Relaxed point defects in YMgNaGe2Se6 (P312)

Each is one defect in a periodic cell, named by the atoms that it adds and removes. Nearby atoms may have rearranged, and its site needn't be the most stable one. Unless it was free, the lattice is the bulk crystal's, which may come from another functional.

One interstitial Se atom (Ge10Mg5Na5Se31Y5, charge -1, atomic moments summing to 0.7 μB), relaxed in r2SCAN+rVV10:
56
Lattice="-3.3656 -5.8294 7.4853 -10.0968 5.8294 0 -10.0968 -5.8294 -7.4853" pbc="T T T"
Se -11.203 -3.843 -5.569
Se -14.551 -2.023 -5.641
Se -17.914 0.121 -5.556
Ge -10.086 -5.829 -4.955
Mg -13.317 -3.903 -3.928
Y -16.816 -1.89 -3.893
Y -10.057 -1.973 -3.641
Mg -6.811 -3.88 -3.55
Ge -13.468 -0.029 -2.791
Ge -10.078 -5.872 -2.568
Ge -6.728 0.012 -2.469
Se -15.416 -3.75 -2.385
Ge -16.887 -5.815 -2.292
Se -19.306 -5.836 -2.133
Se -12.366 -2.012 -2.054
Se -12.249 -9.702 -1.989
Se -15.713 -7.882 -1.955
Se -12.367 -5.785 -2.012
Se -19.047 -2.047 -2.044
Se -15.734 0.021 -2.031
Se -12.295 1.896 -2.009
Se -8.936 -3.927 -1.856
Se -9.006 0.026 -1.867
Se -5.622 -1.966 -1.823
Se -16.792 -4.666 -0.052
Na -20.006 -3.886 -0.007
Na -13.644 -3.918 -0.041
Na -3.374 1.901 0.002
Na -10.132 1.955 -0.003
Na -6.702 -3.965 0.052
Se -11.318 -3.938 1.949
Se -11.221 0.005 1.891
Se -4.555 -3.895 1.992
Se -14.612 -2.041 2.017
Se -7.813 -2.017 2.025
Se -4.478 -0.014 1.975
Se -7.931 1.916 1.98
Se -11.223 3.833 1.955
Se -11.178 -7.867 2.06
Se -14.344 -5.842 2.11
Se -7.802 -5.759 2.07
Ge -16.76 -5.796 2.237
Se -18.212 -3.732 2.318
Ge -13.483 -0.036 2.55
Ge -10.103 -5.848 2.63
Ge -6.742 -0.006 2.736
Y -10.127 -2.004 3.651
Mg -10.11 1.908 3.674
Mg -13.476 -3.92 3.792
Mg -6.749 -3.864 3.785
Y -3.385 -1.949 3.753
Y -16.82 -1.909 3.874
Ge -13.431 -0.008 4.932
Se -8.93 -3.835 5.544
Se -12.363 -2.038 5.505
Se -5.608 -5.761 5.58

Na in place of one Ge atom (Ge9Mg5Na6Se30Y5, charge +1), loosely relaxed in r2SCAN+rVV10:
55
Lattice="-3.3656 -5.8294 7.4853 -10.0968 5.8294 0 -10.0968 -5.8294 -7.4853" pbc="T T T"
Na -10.232 -5.001 -6.524
Se -14.873 -1.587 -5.796
Se -16.99 -0.286 -5.692
Se -12.191 -3.198 -5.457
Se -11.042 -7.573 -4.953
Y -10.288 -1.913 -3.968
Mg -6.422 -3.984 -3.919
Se -9.087 -4.429 -3.643
Mg -20.114 -3.954 -3.575
Y -13.517 -7.838 -3.509
Mg -13.473 -4.089 -3.474
Y -16.809 -2.008 -3.546
Ge -10.344 -6.325 -3.05
Ge -6.831 -0.111 -2.596
Ge -13.392 -0.006 -2.557
Ge -16.834 -5.909 -2.451
Se -5.713 -2.106 -1.985
Se -9.105 -0.09 -2.003
Se -19.116 -5.852 -1.877
Se -15.616 -3.937 -1.857
Se -19.045 -1.975 -1.877
Se -12.303 -1.968 -1.87
Se -15.678 0.069 -1.95
Se -12.241 1.958 -1.908
Se -15.806 -7.919 -1.803
Se -12.299 -5.841 -1.844
Se -12.268 -9.752 -1.699
Na -19.932 -3.859 0.049
Na -6.712 -3.908 0.056
Na -13.423 -3.659 0.07
Na -9.991 1.798 0.05
Na -3.812 1.804 0.056
Se -11.193 -7.883 1.913
Se -14.477 -5.575 1.889
Se -7.785 -5.792 2.046
Se -11.268 -3.872 2.001
Se -17.762 -3.626 1.967
Se -7.875 -2.053 2.039
Se -4.546 -3.825 2.089
Se -14.53 -1.923 2.102
Se -4.458 -0.073 2.139
Se -11.144 0.131 2.112
Se -7.864 1.918 2.091
Ge -10.105 -5.87 2.521
Ge -16.741 -5.668 2.517
Ge -6.746 -0.083 2.663
Ge -13.44 0.069 2.657
Mg -13.446 -3.88 3.81
Mg -6.782 -3.879 3.828
Y -10.125 -1.969 3.793
Y -16.772 -1.851 3.929
Ge -13.429 -0.012 5.031
Se -9.034 -3.968 5.502
Se -12.347 -2.028 5.617
Se -5.606 -5.747 5.711

Na in place of one Ge atom (Ge9Mg5Na6Se30Y5, charge -1), loosely relaxed in r2SCAN+rVV10:
55
Lattice="-3.3656 -5.8294 7.4853 -10.0968 5.8294 0 -10.0968 -5.8294 -7.4853" pbc="T T T"
Na -13.353 -3.791 -7.367
Na -10.078 -5.812 -7.069
Se -14.572 -1.997 -5.476
Se -11.221 -4.016 -5.187
Se -18.048 0.081 -5.198
Ge -13.461 -0.012 -4.862
Y -13.43 -7.748 -3.761
Mg -20.143 -3.851 -3.718
Mg -13.454 -3.912 -3.704
Mg -6.764 -3.883 -3.69
Y -10.088 -1.985 -3.677
Y -16.857 -1.925 -3.696
Ge -10.079 -5.831 -3.607
Ge -16.805 -5.815 -2.564
Ge -13.465 -0.021 -2.479
Se -12.226 -5.793 -2.224
Se -8.981 -4.02 -2.183
Se -19.186 -1.877 -2.2
Se -15.721 -7.834 -1.976
Se -19.101 -5.768 -1.958
Se -12.311 -9.73 -1.918
Se -15.626 -3.88 -1.93
Se -12.344 -1.995 -1.875
Se -5.623 -1.997 -1.915
Se -15.737 0.037 -1.886
Se -9.019 0.067 -1.894
Se -12.272 1.967 -1.945
Na -13.35 -4.083 -0.058
Na -6.944 -3.906 -0.057
Na -20.108 -3.819 0.023
Na -10.19 1.991 0.111
Se -4.589 -3.882 1.924
Se -4.458 0.026 1.918
Se -7.898 1.957 1.947
Se -11.2 -7.804 1.977
Se -14.543 -5.792 2.02
Se -7.806 -5.764 2.045
Se -18.007 -3.869 2.04
Se -11.291 -3.855 2.041
Se -14.575 -2.049 1.975
Se -7.863 -2.01 2.011
Se -11.174 0.02 1.989
Se -11.091 3.924 2.262
Ge -13.491 -0.008 2.456
Ge -6.725 0.008 2.535
Ge -10.107 -5.827 2.607
Mg -13.477 -3.928 3.78
Mg -6.742 -3.856 3.77
Y -16.837 -1.949 3.783
Y -10.092 -1.94 3.8
Ge -13.472 0.019 4.822
Ge -10.102 -5.822 4.988
Se -12.396 -1.972 5.546
Se -5.636 -5.773 5.556
Se -8.897 -3.863 5.566

Na in place of one Ge atom (Ge9Mg5Na6Se30Y5, charge -3), relaxed in r2SCAN+rVV10:
55
Lattice="-3.3656 -5.8294 7.4853 -10.0968 5.8294 0 -10.0968 -5.8294 -7.4853" pbc="T T T"
Na -10.065 -5.817 -6.855
Se -14.558 -2.003 -5.432
Se -17.779 0.101 -5.384
Se -11.32 -3.815 -5.33
Ge -13.44 -0.019 -4.85
Y -13.373 -7.721 -3.769
Mg -13.407 -3.927 -3.722
Mg -6.793 -3.911 -3.722
Mg -20.149 -3.816 -3.72
Y -10.092 -2.051 -3.701
Y -16.925 -1.871 -3.728
Ge -10.088 -5.841 -3.543
Ge -16.79 -5.813 -2.581
Ge -13.461 -0.029 -2.468
Se -12.383 -5.794 -2.148
Se -8.888 -3.889 -2.114
Se -19.105 -2.046 -2.102
Se -15.741 -7.856 -2.016
Se -19.087 -5.825 -1.983
Se -15.626 -3.864 -1.987
Se -12.3 -9.724 -1.887
Se -5.61 -1.976 -1.923
Se -15.732 0.045 -1.879
Se -9.042 0.101 -1.931
Se -12.291 1.979 -1.926
Se -12.328 -1.985 -1.838
Na -13.417 -4.085 -0.072
Na -6.916 -3.884 -0.053
Na -20.021 -3.876 0.021
Na -16.731 -9.567 0.117
Na -10.202 1.939 0.103
Se -11.187 -7.817 1.947
Se -4.458 0.013 1.873
Se -7.902 1.944 1.916
Se -11.294 -3.853 2.018
Se -4.648 -3.891 1.975
Se -14.586 -2.031 2.003
Se -7.878 -2.004 2
Se -11.2 -0.029 1.997
Se -7.819 -5.759 2.059
Se -14.518 -5.739 2.059
Se -17.927 -3.842 2.054
Se -11.209 3.714 2.123
Ge -13.508 0.007 2.5
Ge -6.714 0.012 2.52
Ge -10.13 -5.837 2.592
Mg -13.489 -3.907 3.785
Mg -6.758 -3.855 3.779
Y -16.839 -1.936 3.807
Y -10.104 -1.942 3.786
Ge -13.47 0.04 4.874
Ge -10.126 -5.825 4.975
Se -12.399 -1.977 5.543
Se -5.642 -5.774 5.586
Se -8.921 -3.866 5.553

Na in place of one Ge atom (Ge9Mg5Na6Se30Y5, charge -2, atomic moments summing to 0.6 μB), loosely relaxed in r2SCAN+rVV10:
55
Lattice="-3.3656 -5.8294 7.4853 -10.0968 5.8294 0 -10.0968 -5.8294 -7.4853" pbc="T T T"
Na -10.061 -5.807 -6.995
Se -14.567 -1.998 -5.455
Se -11.273 -3.929 -5.257
Se -17.933 0.095 -5.273
Ge -13.451 -0.018 -4.852
Y -13.388 -7.731 -3.777
Mg -13.436 -3.919 -3.713
Mg -6.775 -3.896 -3.698
Mg -20.146 -3.835 -3.727
Y -10.094 -2.028 -3.688
Y -16.891 -1.899 -3.708
Ge -10.074 -5.833 -3.577
Ge -16.794 -5.818 -2.572
Ge -13.464 -0.027 -2.47
Se -12.301 -5.788 -2.188
Se -19.151 -1.959 -2.153
Se -8.933 -3.961 -2.142
Se -15.725 -7.849 -2.001
Se -19.092 -5.793 -1.971
Se -15.626 -3.876 -1.954
Se -12.306 -9.727 -1.905
Se -12.338 -1.993 -1.856
Se -5.62 -1.984 -1.915
Se -15.736 0.04 -1.877
Se -9.036 0.082 -1.911
Se -12.281 1.969 -1.934
Na -13.375 -4.102 -0.067
Na -6.94 -3.893 -0.052
Na -20.059 -3.822 0.01
Na -16.719 -9.585 0.122
Na -10.198 1.969 0.11
Se -4.621 -3.887 1.945
Se -4.46 0.023 1.892
Se -7.9 1.953 1.931
Se -11.195 -7.815 1.965
Se -14.532 -5.765 2.043
Se -11.291 -3.859 2.03
Se -14.579 -2.042 1.988
Se -7.87 -2.003 2.006
Se -11.187 -0.004 1.992
Se -7.814 -5.764 2.052
Se -17.977 -3.862 2.053
Se -11.135 3.825 2.185
Ge -13.5 0 2.475
Ge -6.72 0.013 2.528
Ge -10.119 -5.836 2.604
Mg -13.481 -3.922 3.783
Mg -6.747 -3.854 3.773
Y -16.837 -1.943 3.796
Y -10.099 -1.941 3.795
Ge -13.473 0.031 4.844
Ge -10.119 -5.821 4.986
Se -12.399 -1.973 5.545
Se -5.638 -5.77 5.574
Se -8.908 -3.865 5.561

Na in place of one Se atom (Ge10Mg5Na6Se29Y5, charge +1), relaxed in r2SCAN+rVV10:
55
Lattice="-3.3656 -5.8294 7.4853 -10.0968 5.8294 0 -10.0968 -5.8294 -7.4853" pbc="T T T"
Na -16.917 -1.907 -7.455
Se -11.265 -3.851 -5.472
Se -14.72 -1.928 -5.471
Ge -9.732 -5.81 -5.41
Ge -13.554 0.067 -4.886
Mg -13.383 -3.957 -3.746
Mg -20.294 -3.776 -3.737
Y -10.178 -1.929 -3.722
Mg -6.672 -3.588 -3.472
Y -16.759 -2.121 -3.422
Ge -9.995 -5.78 -2.966
Ge -16.84 -5.863 -2.511
Ge -13.535 0.019 -2.512
Ge -6.783 0.059 -2.451
Se -12.242 -5.772 -2.117
Se -15.712 -7.84 -1.96
Se -8.925 -3.835 -2.034
Se -19.126 -1.953 -2.029
Se -12.447 -1.993 -1.955
Se -15.844 0.112 -1.956
Se -12.312 -9.648 -1.932
Se -19.146 -5.733 -1.932
Se -9.076 0.076 -1.9
Se -12.364 1.98 -1.927
Se -15.554 -3.984 -1.831
Se -5.561 -1.854 -1.785
Na -13.308 -4.013 0.016
Na -6.842 -3.852 0.04
Na -20.203 -3.631 -0.009
Na -16.745 -9.636 0.069
Na -10.267 1.969 0.057
Se -14.638 -5.732 2.004
Se -4.604 -3.872 1.987
Se -14.568 -2.018 2.021
Se -7.867 -1.946 2
Se -11.218 0.08 2.019
Se -4.481 0.094 1.95
Se -11.223 3.882 1.987
Se -11.225 -7.807 2.077
Se -7.832 -5.729 2.052
Se -11.315 -3.868 2.053
Se -18.181 -3.824 2.082
Se -7.957 2.032 2.053
Ge -13.509 0.015 2.598
Ge -6.74 0.042 2.583
Ge -10.107 -5.802 2.654
Y -10.134 -1.898 3.717
Y -3.349 -1.907 3.692
Mg -13.524 -3.901 3.796
Mg -6.721 -3.854 3.786
Y -16.819 -1.886 3.786
Ge -13.492 0.055 4.979
Se -5.67 -5.764 5.593
Se -8.94 -3.789 5.566
Se -12.391 -1.978 5.561

Na in place of one Se atom (Ge10Mg5Na6Se29Y5, charge +3), loosely relaxed in r2SCAN+rVV10:
55
Lattice="-3.3656 -5.8294 7.4853 -10.0968 5.8294 0 -10.0968 -5.8294 -7.4853" pbc="T T T"
Se -11.33 -3.764 -5.649
Se -14.749 -1.916 -5.519
Ge -13.531 0.069 -4.954
Ge -10.754 -5.796 -4.729
Mg -13.504 -3.816 -3.861
Y -10.163 -1.858 -3.759
Mg -6.551 -3.561 -3.519
Y -16.684 -2.16 -3.422
Ge -9.773 -5.766 -2.571
Ge -13.515 0.032 -2.58
Ge -16.865 -5.898 -2.506
Se -12.191 -5.744 -2.297
Se -12.463 -2.019 -2.055
Se -8.854 -3.744 -1.966
Se -19.079 -2.025 -1.974
Se -15.831 0.124 -2.022
Se -12.322 1.959 -1.969
Se -12.296 -9.672 -1.922
Se -15.783 -7.892 -1.916
Se -19.169 -5.744 -1.937
Se -9.048 0.023 -1.94
Se -15.523 -4.041 -1.844
Se -5.498 -1.853 -1.809
Na -6.772 3.781 -0.057
Na -13.329 -3.902 0.008
Na -6.71 -3.844 0.038
Na -20.212 -3.72 0.018
Na -10.152 1.883 -0.03
Na -3.475 1.877 -0.012
Se -14.62 -5.79 1.906
Se -7.862 -1.951 1.943
Se -11.355 3.796 1.938
Se -7.819 -5.762 1.972
Se -11.309 -3.915 1.997
Se -4.605 -3.892 1.989
Se -18.119 -3.815 1.998
Se -14.539 -2.023 1.967
Se -11.208 0.106 1.97
Se -4.494 0.069 2.006
Se -11.217 -7.865 2.06
Se -7.968 2.048 2.082
Ge -10.083 -5.84 2.596
Ge -13.491 0.001 2.575
Ge -6.773 0.023 2.592
Y -10.134 -1.918 3.645
Mg -13.499 -3.907 3.741
Mg -6.752 -3.895 3.742
Y -16.772 -1.891 3.734
Y -3.478 -2.005 3.765
Mg -10.217 1.95 3.757
Ge -10.121 -5.817 4.973
Ge -13.482 0.028 4.958
Se -8.945 -3.819 5.478
Se -12.371 -2 5.527
Se -5.652 -5.793 5.569

Na in place of one Se atom (Ge10Mg5Na6Se29Y5, charge -1), relaxed in r2SCAN+rVV10:
55
Lattice="-3.3656 -5.8294 7.4853 -10.0968 5.8294 0 -10.0968 -5.8294 -7.4853" pbc="T T T"
Se -14.7 -1.921 -5.494
Ge -9.735 -5.87 -5.369
Se -11.218 -3.852 -5.405
Ge -13.559 0.04 -4.858
Mg -13.407 -4.008 -3.736
Mg -20.241 -3.761 -3.723
Y -10.186 -1.958 -3.671
Mg -6.67 -3.606 -3.427
Y -16.775 -2.096 -3.443
Ge -16.884 -5.888 -3.241
Ge -9.992 -5.845 -2.912
Ge -13.532 -0.001 -2.479
Ge -6.803 0.05 -2.368
Se -15.82 -7.792 -2.161
Se -19.127 -5.725 -2.158
Se -12.234 -5.804 -2.066
Se -15.588 -4.088 -2.082
Se -8.924 -3.866 -2.007
Se -12.316 -9.651 -1.926
Se -12.448 -2.012 -1.912
Se -19.102 -1.945 -1.892
Se -15.832 0.123 -1.912
Se -12.35 1.951 -1.871
Se -9.102 0.042 -1.831
Se -5.581 -1.882 -1.731
Na -20.272 -7.624 0
Na -13.481 -4.031 -0.022
Na -20.209 -3.721 -0.012
Na -16.647 -9.601 0.059
Na -6.923 -3.931 0.096
Na -10.187 2.031 0.125
Ge -6.782 0.059 1.613
Se -11.223 0.029 1.949
Se -4.608 -3.914 1.957
Se -4.275 0.099 1.968
Se -11.259 3.861 2.04
Se -11.234 -7.862 2.13
Se -7.87 -5.862 2.098
Se -14.632 -5.738 2.068
Se -11.415 -3.963 2.08
Se -18.176 -3.837 2.124
Se -7.97 -2.25 2.101
Se -14.593 -2.042 2.065
Se -8.024 2.402 2.085
Ge -13.491 0.004 2.575
Ge -10.143 -5.841 2.723
Y -10.122 -1.935 3.682
Y -3.416 -1.886 3.687
Mg -6.741 -3.894 3.777
Mg -13.529 -3.921 3.851
Y -16.823 -1.914 3.856
Ge -13.467 0.052 4.961
Se -5.65 -5.771 5.593
Se -8.97 -3.816 5.646
Se -12.408 -1.999 5.555

Na in place of one Se atom (Ge10Mg5Na6Se29Y5, charge +2, atomic moments summing to 0.6 μB), relaxed in r2SCAN+rVV10:
55
Lattice="-3.3656 -5.8294 7.4853 -10.0968 5.8294 0 -10.0968 -5.8294 -7.4853" pbc="T T T"
Na -13.451 -3.857 -7.459
Se -11.318 -3.801 -5.541
Se -14.707 -1.933 -5.469
Ge -10.087 -5.803 -5.169
Ge -13.541 0.073 -4.899
Y -13.486 -7.743 -3.742
Mg -13.431 -3.916 -3.743
Y -10.17 -1.881 -3.733
Mg -6.619 -3.586 -3.481
Y -16.718 -2.128 -3.423
Ge -10 -5.761 -2.724
Ge -16.847 -5.865 -2.507
Ge -13.524 0.03 -2.526
Ge -6.764 0.043 -2.47
Se -12.273 -5.751 -2.061
Se -8.91 -3.808 -2.01
Se -19.122 -1.963 -2.04
Se -12.442 -1.994 -1.981
Se -15.837 0.112 -1.965
Se -12.29 -9.649 -1.936
Se -15.734 -7.849 -1.945
Se -19.15 -5.729 -1.936
Se -9.057 0.061 -1.913
Se -12.346 1.979 -1.931
Se -15.554 -3.991 -1.818
Se -5.542 -1.857 -1.785
Na -13.328 -3.917 0.046
Na -20.182 -3.626 -0.007
Na -10.211 1.924 0.017
Na -6.748 3.843 -0.011
Na -6.784 -3.844 0.052
Se -11.295 3.848 1.917
Se -14.629 -5.737 1.977
Se -7.822 -5.741 2.021
Se -11.308 -3.882 2.042
Se -4.576 -3.855 1.991
Se -14.561 -2.004 2.009
Se -7.858 -1.94 1.977
Se -11.205 0.079 1.99
Se -4.475 0.097 1.982
Se -11.217 -7.83 2.082
Se -18.161 -3.822 2.06
Se -7.952 2.049 2.061
Ge -10.092 -5.812 2.636
Ge -13.491 0.022 2.586
Ge -6.745 0.042 2.589
Y -10.124 -1.904 3.693
Mg -10.207 2.009 3.722
Mg -13.51 -3.888 3.786
Mg -6.717 -3.863 3.762
Y -16.804 -1.885 3.776
Ge -13.475 0.052 4.966
Se -8.924 -3.801 5.526
Se -5.652 -5.763 5.578
Se -12.371 -1.975 5.557

Y in place of one Na atom (Ge10Mg5Na4Se30Y6, charge +2), loosely relaxed in r2SCAN+rVV10:
55
Lattice="-3.3656 -5.8294 7.4853 -10.0968 5.8294 0 -10.0968 -5.8294 -7.4853" pbc="T T T"
Se -11.293 -3.895 -5.554
Se -14.597 -2.031 -5.573
Se -17.925 0.032 -5.572
Ge -10.149 -5.85 -4.941
Y -16.78 -1.971 -3.75
Y -10.14 -1.935 -3.806
Y -13.488 -7.738 -3.691
Mg -13.475 -3.878 -3.75
Mg -6.732 -3.878 -3.734
Ge -13.471 0.03 -2.636
Ge -16.768 -5.812 -2.479
Ge -10.107 -5.771 -2.548
Se -12.37 -1.977 -2.052
Se -5.617 -2.03 -2.057
Se -8.894 -3.829 -2.02
Se -9.021 0.011 -2.035
Se -15.758 0.066 -2.036
Se -12.284 1.964 -2.029
Se -12.29 -9.721 -1.893
Se -15.722 -7.838 -1.889
Se -19.104 -5.788 -1.888
Se -12.375 -5.754 -1.943
Se -15.632 -3.826 -1.924
Se -19.089 -1.978 -1.93
Y -20.198 -3.88 -0.002
Na -13.425 -3.796 -0.012
Na -6.676 -3.83 -0.009
Na -10.122 1.87 -0.007
Na -3.416 1.873 0.003
Se -11.196 -7.802 1.865
Se -14.534 -5.783 1.874
Se -7.762 -5.774 1.899
Se -17.993 -3.874 1.858
Se -11.273 -3.848 1.941
Se -4.522 -3.857 2.031
Se -14.526 -1.98 1.99
Se -7.837 -2.004 2.014
Se -11.147 0.041 2.036
Se -4.475 0.045 2.038
Se -7.937 1.956 2.02
Se -11.225 3.789 2.004
Ge -16.811 -5.881 2.466
Ge -10.035 -5.775 2.486
Ge -13.434 0.022 2.608
Ge -6.762 -0.005 2.624
Mg -13.462 -3.899 3.725
Y -16.794 -1.903 3.71
Mg -10.104 1.932 3.716
Mg -6.717 -3.881 3.755
Y -10.103 -1.992 3.764
Ge -10.106 -5.865 4.867
Ge -13.469 -0.081 4.989
Se -5.661 -5.806 5.544
Se -8.91 -3.928 5.489
Se -12.336 -2.052 5.572

Y in place of one Na atom (Ge10Mg5Na4Se30Y6, charge +1, atomic moments summing to 0.6 μB), loosely relaxed in r2SCAN+rVV10:
55
Lattice="-3.3656 -5.8294 7.4853 -10.0968 5.8294 0 -10.0968 -5.8294 -7.4853" pbc="T T T"
Se -14.593 -2.045 -5.564
Se -17.897 0.028 -5.58
Se -11.316 -3.892 -5.539
Ge -10.143 -5.856 -4.963
Mg -6.728 -3.88 -3.761
Y -16.781 -1.963 -3.754
Y -10.13 -1.942 -3.816
Y -13.476 -7.735 -3.68
Mg -13.477 -3.88 -3.747
Ge -13.467 0.029 -2.655
Ge -10.105 -5.779 -2.556
Ge -16.771 -5.82 -2.442
Se -12.367 -1.975 -2.058
Se -5.626 -2.031 -2.081
Se -8.88 -3.826 -2.042
Se -9.031 0.016 -2.041
Se -15.755 0.078 -2.046
Se -12.278 1.966 -2.038
Se -12.283 -9.701 -1.878
Se -15.719 -7.865 -1.898
Se -19.125 -5.805 -1.878
Se -12.385 -5.745 -1.946
Se -15.621 -3.817 -1.931
Se -19.073 -1.986 -1.923
Y -20.196 -3.886 -0.002
Na -13.416 -3.788 -0.017
Na -6.673 -3.82 -0.015
Na -10.121 1.871 -0.001
Na -3.42 1.869 0.007
Se -11.21 -7.813 1.852
Se -14.512 -5.777 1.876
Se -7.754 -5.755 1.906
Se -17.986 -3.851 1.851
Se -4.534 -3.856 2.044
Se -11.282 -3.835 1.951
Se -14.523 -1.976 1.979
Se -7.837 -2.01 2.023
Se -4.471 0.038 2.04
Se -7.941 1.945 2.039
Se -11.229 3.761 2.025
Se -11.151 0.051 2.052
Ge -16.805 -5.877 2.438
Ge -10.043 -5.777 2.461
Ge -13.442 0.026 2.632
Ge -6.758 -0.011 2.651
Mg -13.463 -3.896 3.716
Y -16.791 -1.903 3.698
Mg -10.102 1.935 3.744
Mg -6.72 -3.883 3.761
Y -10.101 -1.981 3.771
Ge -10.115 -5.86 4.848
Ge -13.477 -0.071 5.022
Se -5.688 -5.813 5.543
Se -8.916 -3.925 5.492
Se -12.348 -2.068 5.553

Y in place of one Ge atom (Ge9Mg5Na5Se30Y6, charge +1), relaxed in r2SCAN+rVV10:
55
Lattice="-3.3656 -5.8294 7.4853 -10.0968 5.8294 0 -10.0968 -5.8294 -7.4853" pbc="T T T"
Y -20.041 -0.272 -6.912
Se -17.699 0.175 -5.667
Se -14.46 -2.03 -5.528
Se -11.082 -4.327 -4.995
Ge -13.419 0.017 -4.953
Y -16.872 -1.842 -3.987
Mg -6.683 -3.878 -3.812
Y -10.065 -1.926 -3.756
Mg -13.596 -3.883 -3.647
Ge -10.322 -5.522 -2.924
Ge -16.83 -5.748 -2.589
Ge -13.475 -0.035 -2.581
Se -19.29 -1.741 -2.472
Ge -6.732 -0.018 -2.475
Se -8.897 -3.87 -2.057
Se -15.712 -7.764 -1.998
Se -12.458 -5.796 -1.97
Se -19.124 -5.663 -2
Se -15.762 -3.736 -2.004
Se -12.344 -2.018 -1.989
Se -15.772 0.018 -2.044
Se -5.667 -2.039 -1.884
Se -9.035 0.025 -1.939
Se -12.271 1.903 -1.944
Se -12.335 -9.695 -1.832
Na -19.905 -3.613 -0.077
Na -16.772 -9.592 0.049
Na -6.814 -4.005 0.022
Na -13.48 -3.826 0.002
Na -10.234 1.672 0.041
Se -7.923 1.928 1.838
Se -14.506 -5.821 1.914
Se -11.291 3.62 1.901
Se -11.166 -7.805 1.959
Se -4.643 -3.932 2.041
Se -17.873 -3.778 2.015
Se -7.872 -2.016 2.022
Se -11.205 -0.102 2.038
Se -4.438 0.064 1.951
Se -7.791 -5.767 2.134
Se -11.287 -3.84 2.092
Se -14.617 -2.053 2.066
Ge -13.502 -0.046 2.514
Ge -6.734 0.006 2.517
Ge -10.102 -5.813 2.636
Mg -10.075 1.929 3.595
Y -3.322 -1.943 3.668
Mg -13.498 -3.988 3.752
Mg -6.787 -3.807 3.82
Y -10.064 -1.958 3.879
Y -16.832 -1.932 3.915
Ge -13.447 0.037 4.877
Se -8.908 -3.888 5.63
Se -12.358 -1.921 5.728
Se -5.536 -5.825 5.804

Y in place of one Ge atom (Ge9Mg5Na5Se30Y6, charge -1), relaxed in r2SCAN+rVV10:
55
Lattice="-3.3656 -5.8294 7.4853 -10.0968 5.8294 0 -10.0968 -5.8294 -7.4853" pbc="T T T"
Y -10.095 -5.876 -6.503
Se -11.386 -3.686 -5.588
Se -17.638 0.116 -5.635
Se -14.553 -1.949 -5.497
Ge -13.425 0.033 -4.896
Y -13.427 -7.749 -3.767
Mg -20.134 -3.876 -3.77
Mg -13.45 -3.888 -3.808
Mg -6.724 -3.888 -3.801
Y -10.088 -2.017 -3.812
Y -16.881 -1.88 -3.831
Ge -10.089 -5.84 -3.483
Ge -16.792 -5.786 -2.592
Ge -13.462 -0.032 -2.521
Ge -6.766 -0.037 -2.478
Se -12.279 -5.734 -2.261
Se -8.902 -3.994 -2.267
Se -19.168 -1.945 -2.252
Se -15.725 -7.812 -1.985
Se -19.072 -5.756 -1.95
Se -15.62 -3.825 -2.036
Se -12.324 -2.014 -1.967
Se -15.75 0.03 -1.969
Se -5.647 -2.023 -1.881
Se -9.061 -0.002 -1.939
Se -12.285 1.931 -1.881
Se -12.323 -9.684 -1.788
Na -13.361 -4.017 -0.084
Na -16.902 -9.538 0.037
Na -6.97 -3.955 -0.044
Na -19.893 -3.698 -0.047
Na -10.18 1.709 0.073
Se -11.16 -7.79 1.908
Se -4.468 0.004 1.873
Se -7.904 1.929 1.879
Se -14.505 -5.689 2.017
Se -7.909 -2.021 2.046
Se -11.33 3.552 1.951
Se -7.789 -5.76 2.138
Se -4.679 -3.93 2.052
Se -17.891 -3.767 2.063
Se -11.288 -3.847 2.103
Se -14.571 -2.049 2.098
Se -11.221 -0.057 2.099
Ge -6.731 -0.01 2.513
Ge -10.105 -5.829 2.632
Ge -13.525 -0.011 2.608
Mg -13.49 -3.937 3.842
Mg -6.791 -3.825 3.835
Y -16.81 -1.922 3.918
Y -10.114 -1.944 3.898
Ge -13.459 0.047 4.983
Se -8.953 -3.897 5.61
Se -5.59 -5.816 5.803
Se -12.37 -1.914 5.77

Y in place of one Ge atom (Ge9Mg5Na5Se30Y6, charge -3), loosely relaxed in r2SCAN+rVV10:
55
Lattice="-3.3656 -5.8294 7.4853 -10.0968 5.8294 0 -10.0968 -5.8294 -7.4853" pbc="T T T"
Y -10.085 -5.845 -6.338
Se -11.442 -3.632 -5.572
Se -17.585 0.116 -5.583
Se -14.555 -1.938 -5.501
Ge -13.443 0.058 -4.897
Mg -13.479 -3.87 -3.786
Mg -6.733 -3.869 -3.773
Y -10.104 -2.011 -3.793
Y -16.867 -1.909 -3.823
Y -13.401 -7.766 -3.727
Mg -20.179 -3.864 -3.727
Ge -10.107 -5.811 -3.347
Ge -16.798 -5.818 -2.548
Ge -13.473 0.007 -2.517
Ge -6.759 -0.049 -2.537
Se -12.329 -5.659 -2.2
Se -8.92 -3.945 -2.194
Se -19.076 -1.892 -2.198
Se -12.094 -9.455 -1.973
Se -15.642 -3.826 -2.013
Se -5.688 -2.067 -1.95
Se -12.353 -1.991 -1.969
Se -9.048 -0.073 -1.964
Se -15.764 0.022 -1.967
Se -15.71 -7.81 -1.938
Se -19.069 -5.787 -1.915
Se -12.304 1.947 -1.863
Na -19.96 -3.686 -0.076
Na -16.948 -9.597 0.004
Na -13.431 -3.912 -0.026
Na -6.843 -3.937 -0.002
Na -10.16 1.676 0.069
Se -11.2 -7.818 1.917
Se -4.464 0.038 1.917
Se -7.915 1.906 1.929
Se -11.337 3.551 1.911
Se -7.818 -5.807 2.005
Se -14.513 -5.688 2.031
Se -11.262 -3.871 1.994
Se -17.921 -3.771 2.017
Se -7.869 -2.045 2.032
Se -4.61 -3.981 2.222
Se -14.503 -1.966 2.247
Se -11.262 -0.016 2.234
Ge -10.104 -5.836 2.563
Ge -6.726 -0.036 2.554
Ge -13.482 0.007 3.175
Mg -13.456 -3.904 3.835
Mg -6.763 -3.896 3.817
Y -10.14 -1.961 3.87
Y -16.792 -1.898 3.883
Se -5.917 -5.728 5.573
Se -8.959 -3.918 5.553
Se -12.271 -2.277 5.571
Ge -13.437 0.032 5.673
